Relaxed structures from a DFT study of the intrinsic stacking fault on (111) in a random diamond-cubic Si0.667Ge0.333 alloy

They can include metastable forms and reference structures, such as a clean host or a free molecule. Learned potentials proposed many of the starting structures, and made any amorphous part.

The alloy (Ge48Si96), relaxed in r2SCAN:
144
Lattice="11.6963 -6.7529 0 0 13.5058 0 0 -2.251 19.1393" pbc="T T T"
Si 9.715 -5.602 0.383
Si 3.918 -2.25 0.356
Ge 7.788 -2.25 0.382
Ge 11.654 -2.22 0.392
Ge 1.987 1.089 0.406
Si 5.873 1.128 0.354
Si 9.756 1.143 0.392
Ge 3.96 4.535 0.414
Si 7.814 4.468 0.424
Si 11.652 4.465 0.424
Si 1.951 7.861 0.409
Si 5.808 7.901 0.381
Ge 9.709 -5.639 2.775
Ge 3.865 -2.271 2.753
Si 7.808 -2.28 2.783
Si 11.695 -2.233 2.78
Si 1.977 1.111 2.794
Ge 5.871 1.159 2.756
Si 9.765 1.16 2.762
Si 3.93 4.499 2.809
Si 7.812 4.49 2.794
Si 11.674 4.495 2.786
Si 1.94 7.899 2.777
Ge 5.825 7.875 2.786
Si 1.912 -1.124 3.539
Si 3.89 2.26 3.544
Si 7.78 -4.485 3.609
Ge 5.866 -1.142 3.573
Ge 9.743 -1.109 3.585
Ge 0.018 2.263 3.555
Si 7.842 2.261 3.572
Ge 1.958 5.635 3.585
Si 5.871 5.598 3.578
Si 9.739 5.601 3.583
Si 0.007 9.008 3.571
Si 3.859 8.99 3.597
Ge 1.904 -1.165 5.933
Si 7.829 2.216 5.931
Ge 3.873 2.283 5.934
Si 9.733 5.644 5.949
Si 5.89 5.656 5.928
Si 0.026 8.971 5.94
Si 7.792 -4.496 5.977
Ge 11.67 -4.489 5.995
Ge 5.888 -1.148 6.01
Si 9.747 -1.118 5.988
Si 1.925 5.628 5.987
Si 3.896 9.023 5.96
Si 11.663 -6.768 6.738
Si 11.687 -0.006 6.736
Ge 5.897 3.397 6.715
Si 7.804 6.766 6.74
Si 5.849 -3.419 6.78
Si 9.704 -3.344 6.774
Ge 3.878 -0.001 6.788
Si 7.839 0.015 6.781
Si 1.929 3.41 6.757
Ge 9.767 3.371 6.751
Ge 3.91 6.753 6.754
Si 1.943 10.084 6.751
Si 5.854 -3.382 9.146
Si 9.719 -3.339 9.136
Ge 0.014 -0.032 9.13
Si 7.824 -0.01 9.141
Ge 11.669 -0.003 9.139
Ge 1.923 3.363 9.146
Si 7.769 6.744 9.107
Si 1.95 10.146 9.11
Si 3.878 -0.017 9.178
Ge 5.893 3.387 9.151
Si 9.752 3.368 9.16
Si 3.939 6.786 9.156
Ge 9.709 -5.609 9.902
Si 3.894 -2.263 9.885
Si 7.79 -2.238 9.932
Si 7.842 4.53 9.933
Si 5.868 7.884 9.941
Si 0.005 11.209 9.918
Si 11.655 -2.265 9.957
Si 1.962 1.103 9.973
Ge 5.859 1.086 9.969
Si 9.715 1.14 9.959
Ge 3.904 4.538 9.975
Ge 1.977 7.901 9.95
Ge 3.881 -2.243 12.3
Si 7.812 -2.201 12.318
Si 9.71 1.129 12.337
Si 0.027 4.5 12.333
Ge 11.694 4.475 12.336
Si 5.881 7.858 12.323
Ge 9.738 -5.638 12.355
Si 1.952 1.139 12.355
Si 5.844 1.119 12.388
Si 3.888 4.475 12.381
Ge 7.781 4.497 12.355
Si 1.961 7.896 12.361
Ge 5.888 -3.382 13.124
Si 0.022 0.002 13.113
Si 3.893 0.017 13.118
Si 1.943 3.382 13.148
Si 1.962 10.105 13.135
Ge 9.756 -3.33 13.177
Si 7.792 0.009 13.157
Ge 11.689 0.01 13.151
Si 9.733 3.338 13.153
Si 5.81 3.354 13.154
Ge 3.913 6.749 13.17
Si 7.778 6.758 13.174
Ge 11.646 -6.732 15.519
Ge 3.913 -0.027 15.528
Si 7.85 -0.014 15.543
Si 9.726 3.319 15.523
Si 1.94 3.436 15.536
Si 5.81 3.395 15.528
Si 7.778 6.784 15.549
Ge 1.981 10.088 15.543
Ge 5.881 -3.384 15.59
Si 9.756 -3.351 15.601
Si 11.693 -0.006 15.576
Si 3.904 6.744 15.59
Si 9.698 -5.596 16.345
Ge 1.944 1.172 16.327
Ge 7.787 4.502 16.311
Ge 11.66 4.468 16.333
Si 1.947 7.827 16.342
Si 3.913 -2.268 16.372
Si 7.839 -2.225 16.379
Ge 5.901 1.143 16.355
Si 9.759 1.111 16.362
Si 0.003 4.519 16.365
Si 3.888 4.509 16.352
Si 5.84 7.847 16.371
Si 9.729 -5.644 18.703
Si 3.951 -2.271 18.724
Si 7.823 -2.219 18.739
Si 9.737 1.117 18.737
Si 0 4.546 18.732
Si 3.891 4.534 18.724
Ge 1.937 7.875 18.74
Si 5.828 7.864 18.726
Ge 1.964 1.14 18.752
Si 5.896 1.114 18.753
Ge 7.768 4.488 18.758
Ge 11.655 4.471 18.769

The alloy (Ge48Si96), relaxed in r2SCAN:
144
Lattice="11.6963 -6.7529 0 0 13.5058 0 1.9494 1.1255 19.1395" pbc="T T T"
Ge 7.785 -2.253 0.384
Ge 11.654 -2.224 0.395
Ge 1.986 1.087 0.41
Si 5.873 1.125 0.352
Si 9.755 1.142 0.391
Ge 3.957 4.532 0.413
Si 7.812 4.468 0.421
Si 11.653 4.464 0.42
Si 1.948 7.862 0.407
Si 5.809 7.9 0.382
Si 9.714 7.902 0.386
Si 3.92 11.254 0.358
Si 7.807 -2.281 2.784
Si 11.695 -2.235 2.781
Si 1.977 1.11 2.797
Ge 5.871 1.157 2.755
Si 9.765 1.159 2.761
Si 3.93 4.498 2.808
Si 7.811 4.49 2.791
Si 11.674 4.493 2.783
Si 1.939 7.899 2.775
Ge 5.826 7.875 2.786
Ge 9.709 7.865 2.777
Ge 3.867 11.235 2.755
Si 3.89 2.261 3.546
Si 1.912 12.381 3.539
Ge 11.715 -4.489 3.557
Ge 5.869 -1.14 3.575
Ge 9.744 -1.108 3.584
Si 7.842 2.262 3.571
Si 11.704 2.256 3.57
Ge 1.958 5.636 3.583
Si 5.872 5.6 3.576
Si 9.738 5.601 3.582
Si 3.859 8.991 3.596
Si 7.78 9.02 3.61
Si 7.829 2.217 5.932
Si 11.725 2.22 5.939
Ge 3.873 2.284 5.936
Si 9.732 5.646 5.947
Si 5.892 5.66 5.927
Ge 1.902 12.339 5.933
Ge 11.673 -4.487 5.995
Ge 5.891 -1.146 6.013
Si 9.749 -1.117 5.988
Si 1.926 5.629 5.986
Si 3.896 9.025 5.959
Si 7.792 9.01 5.976
Si 11.69 -0.005 6.735
Ge 5.897 3.401 6.713
Ge 9.768 3.371 6.745
Si 11.66 6.74 6.736
Ge 3.911 6.754 6.749
Si 7.805 6.769 6.745
Si 9.704 -3.346 6.771
Ge 3.876 -0.003 6.782
Si 7.843 0.015 6.787
Si 1.93 3.411 6.763
Si 1.944 10.083 6.757
Si 5.848 10.087 6.78
Si 9.717 -3.346 9.13
Ge 11.671 -0.002 9.137
Ge 5.893 3.392 9.149
Si 7.77 6.747 9.115
Ge 11.706 6.721 9.127
Si 3.938 6.786 9.148
Si 1.952 10.144 9.121
Si 5.851 10.121 9.145
Si 3.874 -0.021 9.169
Si 7.829 -0.012 9.15
Ge 1.921 3.364 9.156
Si 9.756 3.369 9.151
Si 7.789 -2.249 9.93
Ge 5.852 1.086 9.947
Si 7.849 4.529 9.927
Si 11.701 4.459 9.913
Si 5.862 7.883 9.945
Ge 9.712 7.896 9.92
Si 3.897 11.242 9.893
Si 11.644 -2.263 9.953
Si 1.959 1.096 9.968
Si 9.723 1.146 9.96
Ge 3.905 4.546 9.982
Ge 1.98 7.896 9.956
Si 7.833 -2.255 12.314
Si 11.686 -2.27 12.33
Si 1.944 1.131 12.348
Si 9.754 1.153 12.337
Ge 7.792 4.499 12.347
Ge 11.675 4.5 12.325
Si 5.845 7.844 12.33
Ge 3.913 11.281 12.31
Si 5.821 1.139 12.353
Si 3.884 4.508 12.395
Si 1.987 7.852 12.368
Ge 9.731 7.893 12.384
Si 3.894 0.034 13.121
Ge 7.795 0.008 13.132
Si 1.929 3.378 13.099
Si 5.817 3.362 13.118
Si 11.713 6.758 13.148
Si 9.753 -3.335 13.156
Ge 11.703 -0.006 13.162
Si 9.743 3.356 13.17
Si 3.912 6.751 13.164
Si 7.76 6.758 13.167
Ge 1.958 10.101 13.183
Ge 5.893 10.108 13.154
Si 9.731 -3.335 15.537
Ge 3.924 -0.036 15.534
Ge 5.865 3.349 15.529
Ge 1.889 3.399 15.512
Si 9.799 3.361 15.549
Si 11.68 6.701 15.519
Si 3.9 6.816 15.546
Si 7.755 6.776 15.537
Ge 7.826 -0.008 15.595
Si 11.707 0.016 15.593
Si 1.95 10.121 15.595
Si 5.855 10.116 15.578
Ge 1.913 1.096 16.337
Ge 3.891 4.546 16.322
Ge 9.738 7.885 16.303
Si 3.902 11.207 16.336
Si 7.788 -2.284 16.366
Si 11.646 -2.22 16.354
Si 5.858 1.109 16.375
Si 9.791 1.147 16.377
Ge 7.851 4.52 16.355
Si 11.709 4.491 16.359
Si 1.952 7.889 16.367
Si 5.84 7.89 16.364
Si 7.777 -2.267 18.722
Si 11.677 -2.27 18.71
Si 5.898 1.104 18.726
Si 9.773 1.154 18.737
Ge 3.911 4.513 18.749
Si 11.685 4.495 18.735
Si 1.948 7.918 18.733
Si 5.84 7.912 18.732
Ge 3.89 11.254 18.736
Si 7.844 4.49 18.753
Ge 13.604 7.849 18.772
Ge 9.718 7.867 18.753

The alloy (Ge48Si96), relaxed in r2SCAN:
144
Lattice="11.6963 -6.7529 0 0 13.5058 0 -1.9494 1.1255 19.14" pbc="T T T"
Si 9.718 -5.605 0.388
Si 3.923 -2.252 0.351
Ge 7.787 -2.252 0.383
Ge 1.986 1.088 0.41
Si 5.876 1.126 0.353
Si 9.757 1.141 0.39
Ge -0.04 4.53 0.394
Ge 3.96 4.531 0.416
Si 7.813 4.467 0.423
Si 1.951 7.861 0.405
Si 5.808 7.901 0.382
Si -0.043 11.219 0.421
Ge 3.869 11.234 2.75
Si 7.807 -2.28 2.782
Si 1.976 1.11 2.796
Ge 5.872 1.158 2.755
Si 9.766 1.159 2.76
Si -0.001 4.519 2.781
Si 3.93 4.497 2.81
Si 7.811 4.489 2.793
Si 1.94 7.899 2.772
Ge 5.825 7.876 2.786
Ge 9.711 7.864 2.779
Si -0.022 11.248 2.784
Si 3.888 2.259 3.546
Si 1.914 12.381 3.538
Si 7.78 -4.485 3.608
Ge 5.867 -1.141 3.574
Ge 9.742 -1.108 3.583
Ge 0.018 2.265 3.559
Si 7.843 2.261 3.573
Ge 1.958 5.637 3.583
Si 5.87 5.6 3.576
Si 9.736 5.6 3.585
Si 0.007 9.01 3.568
Si 3.857 8.991 3.595
Si 7.829 2.216 5.933
Ge 3.869 2.282 5.936
Si 5.888 5.66 5.927
Si 0.027 8.973 5.938
Ge 1.904 12.339 5.934
Si 7.792 -4.494 5.974
Ge 5.889 -1.147 6.011
Si 9.746 -1.118 5.987
Ge -0.027 2.268 5.997
Si 1.926 5.631 5.984
Si 9.728 5.645 5.951
Si 3.894 9.024 5.957
Ge 5.895 3.399 6.707
Si -0.008 6.747 6.729
Si 7.801 6.771 6.744
Si -0.036 13.492 6.73
Si 9.703 -3.343 6.777
Ge 3.879 -0.004 6.79
Si 7.841 0.014 6.786
Si 1.929 3.415 6.762
Ge 9.768 3.37 6.752
Ge 3.911 6.755 6.756
Si 1.945 10.082 6.756
Si 5.847 10.085 6.775
Si 9.716 -3.341 9.139
Si 7.827 -0.013 9.149
Ge 5.892 3.389 9.14
Ge -0.027 6.749 9.13
Si 7.764 6.75 9.113
Si 1.954 10.142 9.119
Si 5.849 10.119 9.138
Ge 0.011 13.474 9.117
Si 3.881 -0.02 9.18
Ge 1.923 3.369 9.152
Si 9.756 3.366 9.161
Si 3.939 6.787 9.158
Si 7.779 -2.246 9.931
Si 7.842 4.529 9.915
Ge 9.712 7.892 9.908
Si 0.01 11.213 9.91
Si 3.9 11.238 9.894
Si 1.96 1.1 9.953
Ge 5.86 1.093 9.96
Si 9.723 1.137 9.962
Si -0.047 4.494 9.962
Ge 3.911 4.541 9.984
Ge 1.974 7.894 9.955
Si 5.861 7.889 9.959
Ge 3.943 -2.276 12.311
Si 7.794 -2.268 12.318
Si 9.772 1.103 12.339
Si 1.931 1.156 12.323
Si -0.01 4.513 12.346
Ge 7.761 4.519 12.326
Ge 0.016 11.272 12.32
Ge 9.73 -5.615 12.367
Si 5.86 1.16 12.37
Si 3.889 4.504 12.398
Si 1.952 7.832 12.368
Si 5.837 7.871 12.355
Si 5.891 -3.399 13.146
Si 9.739 -3.335 13.109
Si 0.027 0.026 13.123
Ge 3.898 0.032 13.138
Si 1.933 3.384 13.105
Si 0.003 6.748 13.144
Ge 7.804 -0.008 13.173
Si 5.82 3.375 13.165
Ge 9.739 3.354 13.176
Si 3.894 6.746 13.156
Si 7.76 6.762 13.162
Ge 1.969 10.084 13.184
Si 5.842 -3.348 15.531
Ge 9.69 -3.344 15.517
Ge 1.961 3.35 15.522
Si 5.898 3.364 15.546
Si 7.77 6.703 15.529
Si -0.005 6.812 15.533
Si 3.867 6.778 15.531
Ge 0.032 13.469 15.535
Ge 3.923 -0.005 15.599
Si 7.81 0.013 15.6
Si 9.744 3.366 15.591
Si 1.954 10.114 15.596
Ge -0.006 4.549 16.326
Ge 5.838 7.884 16.322
Ge 9.711 7.852 16.326
Si -0.001 11.207 16.34
Si 7.747 -2.222 16.358
Si 1.959 1.112 16.38
Si 5.891 1.148 16.374
Si 9.75 1.136 16.366
Ge 3.949 4.521 16.353
Si 7.809 4.491 16.361
Si 1.941 7.882 16.357
Si 3.896 11.219 16.357
Si 7.779 -2.271 18.713
Si 2 1.107 18.729
Si 5.875 1.155 18.736
Si 9.747 1.165 18.733
Si 7.787 4.495 18.737
Si 1.942 7.907 18.727
Si 3.883 11.238 18.715
Ge -0.011 11.254 18.738
Ge 0.015 4.514 18.752
Si 3.945 4.49 18.752
Ge 9.706 7.849 18.764
Ge 5.819 7.867 18.766

The alloy (Ge48Si96), relaxed in r2SCAN:
144
Lattice="11.6963 -6.7529 0 0 13.5058 0 1.9494 1.1255 19.1398" pbc="T T T"
Ge 7.788 -2.256 0.395
Ge 11.66 -2.222 0.406
Ge 1.996 1.091 0.415
Si 5.873 1.126 0.365
Si 9.747 1.136 0.393
Ge 3.959 4.535 0.42
Si 7.808 4.466 0.424
Si 11.65 4.464 0.426
Si 1.946 7.859 0.411
Si 5.811 7.904 0.391
Si 9.719 7.905 0.385
Si 3.921 11.257 0.355
Si 7.809 -2.283 2.792
Si 11.699 -2.234 2.79
Si 1.981 1.112 2.802
Ge 5.872 1.158 2.765
Si 9.76 1.156 2.764
Si 3.929 4.499 2.815
Si 7.807 4.488 2.795
Si 11.672 4.494 2.788
Si 1.937 7.898 2.778
Ge 5.826 7.877 2.794
Ge 9.71 7.865 2.778
Ge 3.866 11.235 2.754
Si 1.912 12.381 3.542
Ge 11.716 -4.49 3.56
Ge 5.867 -1.143 3.578
Ge 9.743 -1.111 3.59
Si 3.891 2.261 3.555
Si 7.84 2.261 3.58
Si 11.699 2.254 3.57
Ge 1.958 5.637 3.593
Si 5.869 5.6 3.582
Si 9.735 5.6 3.585
Si 3.855 8.991 3.597
Si 7.781 9.019 3.617
Si 7.827 2.216 5.94
Si 11.719 2.218 5.94
Ge 3.874 2.285 5.944
Si 5.889 5.66 5.932
Ge 1.903 12.34 5.937
Ge 11.674 -4.487 6
Ge 5.889 -1.149 6.016
Si 9.748 -1.12 5.992
Si 1.926 5.63 5.995
Si 9.731 5.645 5.952
Si 3.893 9.024 5.96
Si 7.793 9.009 5.983
Si 11.686 -0.004 6.74
Ge 5.898 3.403 6.722
Si 11.662 6.74 6.739
Si 7.804 6.767 6.748
Si 9.707 -3.346 6.78
Ge 3.879 -0.002 6.792
Si 7.842 0.012 6.789
Si 1.933 3.413 6.77
Ge 9.767 3.371 6.754
Ge 3.912 6.756 6.76
Si 1.94 10.081 6.755
Si 5.847 10.085 6.78
Si 9.723 -3.346 9.14
Ge 11.667 -0.001 9.142
Si 7.77 6.747 9.118
Ge 11.71 6.724 9.13
Si 1.948 10.142 9.117
Si 5.85 10.12 9.145
Si 3.881 -0.019 9.181
Si 7.828 -0.016 9.152
Ge 1.929 3.367 9.162
Ge 5.893 3.395 9.158
Si 9.752 3.367 9.163
Si 3.938 6.79 9.161
Si 7.788 -2.254 9.93
Si 7.845 4.53 9.935
Si 11.699 4.46 9.909
Si 5.864 7.887 9.947
Ge 9.712 7.892 9.916
Si 3.893 11.239 9.888
Si 11.655 -2.26 9.955
Si 1.965 1.1 9.965
Ge 5.862 1.091 9.953
Si 9.716 1.141 9.966
Ge 3.908 4.549 9.99
Ge 1.972 7.896 9.955
Si 7.794 -2.281 12.296
Si 11.718 -2.254 12.313
Si 1.963 1.143 12.324
Si 9.712 1.123 12.326
Si 5.86 1.159 12.343
Ge 7.801 4.507 12.339
Ge 11.697 4.519 12.302
Si 1.943 7.832 12.349
Si 5.87 7.861 12.315
Ge 3.866 11.255 12.285
Si 3.904 4.519 12.388
Ge 9.741 7.895 12.36
Si 11.73 -4.475 13.086
Ge 5.866 -1.111 13.102
Ge 9.743 -1.144 13.134
Si 7.799 2.234 13.145
Si 3.913 2.259 13.089
Si 1.94 5.614 13.136
Si 5.841 5.651 13.144
Ge 3.897 8.962 13.147
Si 7.759 9.019 13.137
Si 1.942 12.416 13.099
Ge 11.686 2.219 13.157
Si 9.755 5.629 13.152
Ge 11.693 -4.452 15.494
Ge 3.952 2.245 15.502
Si 7.82 2.219 15.528
Si 9.773 5.596 15.518
Si 1.908 5.673 15.523
Si 5.865 5.688 15.52
Si 7.75 9.024 15.518
Ge 1.937 12.322 15.507
Ge 5.861 -1.146 15.559
Si 9.742 -1.122 15.565
Si 11.683 2.237 15.578
Si 3.891 8.985 15.566
Si 7.829 -2.273 16.348
Si 11.693 -2.204 16.337
Ge 1.956 1.113 16.334
Si 5.901 1.124 16.346
Si 9.75 1.115 16.349
Ge 7.8 4.497 16.33
Ge 3.897 4.56 16.295
Si 1.939 7.896 16.348
Si 5.84 7.903 16.348
Ge 9.707 7.863 16.298
Si 3.895 11.211 16.327
Si 11.668 4.469 16.355
Si 7.781 -2.266 18.722
Si 11.686 -2.263 18.711
Si 5.907 1.108 18.72
Si 9.761 1.146 18.734
Ge 3.915 4.517 18.744
Si 11.682 4.491 18.743
Si 1.942 7.917 18.734
Si 5.844 7.915 18.734
Ge 3.884 11.252 18.741
Si 7.839 4.487 18.751
Ge 9.717 7.867 18.76
Ge 1.918 14.604 18.781

The alloy (Ge48Si96), relaxed in r2SCAN:
144
Lattice="11.6963 -6.7529 0 0 13.5058 0 -1.9494 1.1255 19.1389" pbc="T T T"
Si 9.724 -5.606 0.399
Si 3.915 -2.251 0.36
Ge 7.789 -2.257 0.383
Ge 1.99 1.086 0.411
Si 5.874 1.128 0.356
Si 9.75 1.141 0.398
Ge -0.035 4.53 0.408
Ge 3.96 4.536 0.428
Si 7.813 4.466 0.426
Si 11.649 4.467 0.422
Si 1.944 7.861 0.407
Si 5.807 7.903 0.389
Si 7.81 -2.284 2.784
Si 1.977 1.11 2.799
Ge 5.873 1.158 2.758
Si 9.763 1.158 2.767
Si 0.004 4.52 2.793
Si 3.93 4.5 2.82
Si 7.811 4.488 2.797
Si 1.937 7.899 2.776
Ge 5.826 7.877 2.793
Ge 9.714 7.863 2.789
Si -0.024 11.248 2.786
Ge 3.864 11.234 2.757
Si 3.891 2.259 3.549
Si 1.912 12.381 3.543
Si 7.783 -4.487 3.616
Ge 5.869 -1.143 3.573
Ge 9.744 -1.11 3.588
Ge 0.022 2.264 3.565
Si 7.842 2.26 3.579
Ge 1.96 5.64 3.595
Si 5.873 5.6 3.582
Si 9.738 5.598 3.59
Si 0.006 9.009 3.572
Si 3.856 8.99 3.599
Si 7.829 2.216 5.938
Ge 3.873 2.284 5.939
Si 5.891 5.66 5.932
Si 0.025 8.971 5.941
Ge 1.904 12.34 5.938
Si 7.794 -4.495 5.984
Ge 5.89 -1.15 6.011
Si 9.747 -1.12 5.992
Ge -0.022 2.266 6.004
Si 1.926 5.632 5.997
Si 9.732 5.645 5.955
Si 3.893 9.023 5.962
Ge 5.896 3.4 6.717
Si -0.013 6.748 6.742
Si 7.804 6.769 6.749
Si -0.035 13.493 6.74
Si 9.706 -3.345 6.783
Ge 3.88 -0.002 6.788
Si 7.84 0.012 6.788
Si 1.932 3.414 6.769
Ge 9.768 3.37 6.754
Ge 3.912 6.756 6.761
Si 1.94 10.083 6.758
Si 5.845 10.085 6.781
Si 9.722 -3.345 9.145
Ge -0.034 6.75 9.145
Si 7.768 6.748 9.119
Si 1.946 10.145 9.12
Si 5.847 10.119 9.147
Ge 0.013 13.477 9.131
Si 3.882 -0.018 9.176
Si 7.823 -0.015 9.15
Ge 1.926 3.368 9.161
Ge 5.891 3.392 9.151
Si 9.753 3.369 9.161
Si 3.937 6.788 9.162
Si 7.784 -2.251 9.928
Si 7.845 4.528 9.923
Ge 1.971 7.896 9.949
Ge 9.714 7.891 9.916
Si 0.003 11.216 9.917
Si 3.892 11.242 9.889
Si 1.968 1.099 9.959
Ge 5.86 1.093 9.958
Si 9.711 1.143 9.963
Si -0.041 4.491 9.967
Ge 3.908 4.544 9.985
Si 5.863 7.886 9.955
Si 7.791 -2.277 12.291
Si 1.968 1.142 12.316
Si 9.706 1.128 12.321
Si 0.026 4.496 12.329
Ge 7.799 4.503 12.322
Si 1.944 7.833 12.34
Si 5.871 7.859 12.327
Ge 0.001 11.276 12.314
Ge 3.865 11.262 12.286
Ge 9.746 -5.614 12.36
Si 5.857 1.161 12.353
Si 3.907 4.512 12.381
Si 7.768 -4.483 13.128
Si 1.945 -1.082 13.109
Ge 5.865 -1.109 13.112
Ge 9.738 -1.138 13.125
Si 0.043 2.265 13.092
Si 3.908 2.259 13.102
Si 1.956 5.617 13.13
Si 5.843 5.636 13.137
Ge -0.011 8.967 13.149
Ge 3.891 8.969 13.141
Si 7.795 2.24 13.15
Si 9.741 5.626 13.154
Si 7.789 -4.467 15.502
Si 9.716 -1.094 15.55
Ge 0.038 2.241 15.503
Ge 3.918 2.227 15.521
Si 7.806 2.254 15.539
Si 5.89 5.623 15.51
Si 9.729 5.574 15.522
Si 1.957 5.689 15.511
Ge 1.935 12.36 15.524
Ge 5.858 -1.139 15.573
Si -0.02 8.99 15.567
Si 3.864 9.008 15.554
Si 7.831 -2.267 16.347
Si 9.734 1.137 16.348
Ge 3.911 4.546 16.338
Si 7.794 4.487 16.337
Ge 0.007 4.551 16.306
Ge 9.718 7.847 16.298
Si 1.932 7.902 16.346
Ge 5.844 7.884 16.313
Si -0.04 11.226 16.313
Si 3.89 11.223 16.349
Si 1.969 1.107 16.355
Si 5.892 1.136 16.357
Si 7.793 -2.276 18.719
Si 2.004 1.104 18.724
Si 5.872 1.152 18.736
Si 9.736 1.165 18.734
Si 7.786 4.491 18.732
Si 1.941 7.912 18.732
Si 3.873 11.241 18.722
Ge -0.018 11.255 18.732
Ge 0.021 4.515 18.752
Si 3.942 4.495 18.754
Ge 9.709 7.849 18.758
Ge 5.824 7.868 18.772

The alloy (Ge48Si96), relaxed in r2SCAN:
144
Lattice="11.6963 -6.7529 0 0 13.5058 0 0 -2.251 19.1398" pbc="T T T"
Si 9.717 -5.603 0.387
Si 3.918 -2.252 0.365
Ge 7.788 -2.26 0.395
Ge 11.655 -2.221 0.392
Ge 1.991 1.083 0.419
Si 5.875 1.122 0.356
Si 9.751 1.138 0.4
Ge 3.961 4.542 0.417
Si 7.814 4.469 0.434
Si 11.651 4.466 0.427
Si 1.947 7.865 0.412
Si 5.808 7.908 0.383
Ge 9.711 -5.641 2.779
Ge 3.865 -2.272 2.761
Si 7.808 -2.284 2.792
Si 11.695 -2.232 2.781
Si 1.979 1.108 2.805
Ge 5.872 1.156 2.758
Si 9.762 1.159 2.768
Si 3.93 4.503 2.812
Si 7.812 4.491 2.802
Si 11.674 4.496 2.79
Si 1.937 7.902 2.779
Ge 5.826 7.88 2.789
Si 1.912 -1.125 3.549
Si 3.892 2.263 3.547
Si 7.782 -4.487 3.616
Ge 5.867 -1.142 3.579
Ge 9.743 -1.108 3.588
Ge 0.019 2.265 3.558
Si 7.841 2.262 3.58
Ge 1.957 5.639 3.587
Si 5.871 5.604 3.58
Si 9.739 5.602 3.59
Si 0.004 9.01 3.575
Si 3.857 8.992 3.601
Ge 1.904 -1.166 5.944
Si 7.828 2.216 5.94
Ge 3.875 2.285 5.938
Si 5.891 5.661 5.931
Si 0.024 8.972 5.944
Si 7.793 -4.496 5.982
Ge 11.673 -4.486 5.997
Ge 5.888 -1.149 6.016
Si 9.747 -1.118 5.99
Si 1.926 5.631 5.99
Si 9.733 5.646 5.957
Si 3.894 9.025 5.963
Si 11.663 -6.765 6.743
Si 11.687 -0.006 6.738
Ge 5.897 3.401 6.718
Si 7.804 6.767 6.748
Si 5.848 -3.422 6.781
Si 9.707 -3.345 6.776
Ge 3.879 -0.001 6.794
Si 7.84 0.01 6.79
Si 1.932 3.412 6.764
Ge 9.767 3.37 6.757
Ge 3.912 6.756 6.756
Si 1.94 10.08 6.762
Si 5.851 -3.389 9.145
Si 9.723 -3.345 9.137
Ge 0.014 -0.029 9.135
Ge 11.668 -0.005 9.14
Si 7.769 6.746 9.117
Si 1.946 10.14 9.124
Si 3.878 -0.019 9.184
Si 7.823 -0.02 9.153
Ge 1.926 3.365 9.155
Ge 5.893 3.392 9.154
Si 9.751 3.367 9.167
Si 3.939 6.789 9.157
Ge 9.712 -5.61 9.911
Si 3.895 -2.268 9.885
Si 7.789 -2.257 9.932
Si 7.843 4.531 9.934
Si 0.002 11.215 9.921
Si 11.656 -2.263 9.957
Si 1.964 1.103 9.972
Ge 5.859 1.091 9.959
Si 9.714 1.136 9.955
Ge 3.906 4.548 9.974
Ge 1.974 7.891 9.955
Si 5.866 7.885 9.952
Ge 3.873 -2.25 12.279
Si 7.798 -2.286 12.3
Si 1.963 1.149 12.334
Si 9.712 1.117 12.31
Si 0.023 4.494 12.317
Ge 7.795 4.511 12.338
Si 1.947 7.825 12.348
Si 5.871 7.86 12.324
Ge 0.001 11.276 12.317
Ge 9.741 -5.604 12.352
Si 5.859 1.161 12.353
Si 3.901 4.519 12.366
Si 1.956 -1.086 13.098
Ge 5.871 -1.115 13.103
Ge 9.745 -1.145 13.133
Si 7.806 2.235 13.131
Ge 11.683 2.208 13.138
Si 0.026 2.277 13.103
Si 3.913 2.274 13.093
Si 1.946 5.603 13.136
Si 5.825 5.645 13.143
Si 9.745 5.643 13.149
Ge 3.897 8.964 13.146
Si 7.764 -4.491 13.152
Si 7.778 -4.505 15.541
Ge 11.654 -4.46 15.519
Ge 1.983 -1.161 15.504
Si 7.851 2.236 15.507
Ge 3.923 2.314 15.508
Si 1.933 5.642 15.526
Si 5.813 5.665 15.522
Si 9.735 5.654 15.513
Ge 5.877 -1.177 15.558
Si 9.747 -1.124 15.563
Si 11.683 2.196 15.55
Si 3.894 8.979 15.565
Si 9.708 -5.636 16.32
Ge 1.953 1.136 16.325
Ge 7.778 4.504 16.296
Ge 11.661 4.469 16.314
Si 3.883 4.571 16.338
Si 1.94 7.872 16.312
Si 5.842 7.884 16.337
Si 3.916 -2.306 16.351
Si 7.85 -2.285 16.361
Ge 5.9 1.139 16.357
Si 9.749 1.109 16.353
Si 0 4.555 16.351
Si 9.729 -5.647 18.7
Si 3.95 -2.278 18.724
Si 7.824 -2.236 18.74
Si 11.693 -2.203 18.734
Si 9.734 1.115 18.745
Si 3.89 4.548 18.725
Ge 1.935 7.878 18.734
Si 5.827 7.87 18.716
Ge 1.969 1.134 18.763
Si 5.898 1.115 18.767
Ge 7.767 4.49 18.76
Ge 11.658 4.473 18.769
